Relaxed structures: InGeBr3

Films of InGeBr3 were cut with (10-10), (11-20) or (10-11) faces. Each has the bulk's composition, and bare surfaces. Indices refer to the conventional cell of the ordered crystal (R-3). The in-plane lattice was held at the bulk's, and all atoms relaxed.

The (10-10) surface of InGeBr3 (R-3), 8.4 Å film, relaxed in PBEsol:
40
Lattice="7.1387 0 0 0 22.1979 0 0 0 19.7131" pbc="T T F"
In 4.97 8.658 5.909
Br 5.096 11.834 6.01
Br 1.555 12.974 5.952
Br 1.136 1.472 6.736
Br 0.769 8.924 6.704
In 3.321 4.299 6.787
Ge 3.196 22.153 6.764
Br 5.888 5.787 6.929
Ge 3.681 13.717 6.902
Br 5.816 20.441 6.874
Br 4.505 1.53 8.234
In 0.142 11.464 8.321
In 7.054 18.217 8.539
Ge 6.863 22.087 8.634
Ge 7.071 7.391 8.744
Br 2.239 20.769 8.656
Br 4.93 8.992 8.869
Br 2.291 5.604 9.117
Br 4.411 16.739 9.106
Br 3.294 12.717 9.179
Br 0.275 2.082 10.534
Br 1.278 9.194 10.596
Br 6.297 20.257 10.607
Br 5.778 5.807 10.844
Ge 3.637 7.407 10.969
Ge 3.845 14.909 11.079
Br 1.33 16.227 11.057
In 3.654 18.779 11.174
In 3.427 3.334 11.392
Br 6.203 13.269 11.479
Ge 7.027 1.081 12.811
Br 4.82 9.011 12.784
Br 4.892 16.556 12.839
In 0.248 10.499 12.926
Ge 0.374 14.843 12.949
Br 2.801 5.875 13.009
Br 2.433 13.326 12.977
Br 5.612 2.964 13.704
Br 2.014 1.825 13.761
In 5.739 6.141 13.804

The (10-11) surface of InGeBr3 (R-3), 12.2 Å film, relaxed in PBEsol:
20
Lattice="8.4697 0.0279 0 -3.0297 6.4639 0 0 0 24.1414" pbc="T T F"
Br 0.495 2.689 6.791
In 3.039 1.105 7.133
Br 6.231 0.097 7.754
Ge 6.852 2.737 8.114
Br -1.36 5.574 8.894
Br 3.854 3.1 9.343
Ge 4.32 5.702 9.983
Br -0.612 2.069 10.342
In 2.439 1.05 11.226
Br 2.129 5.97 11.448
Br 5.695 5.581 12.693
In -0.055 4.009 12.915
Br 2.996 2.99 13.799
Ge 3.504 5.849 14.159
Br 7 1.987 14.798
Br 0.714 5.949 15.248
Ge 4.002 2.351 16.027
Br 4.623 4.99 16.387
In -0.655 3.954 17.009
Br 1.889 2.371 17.35
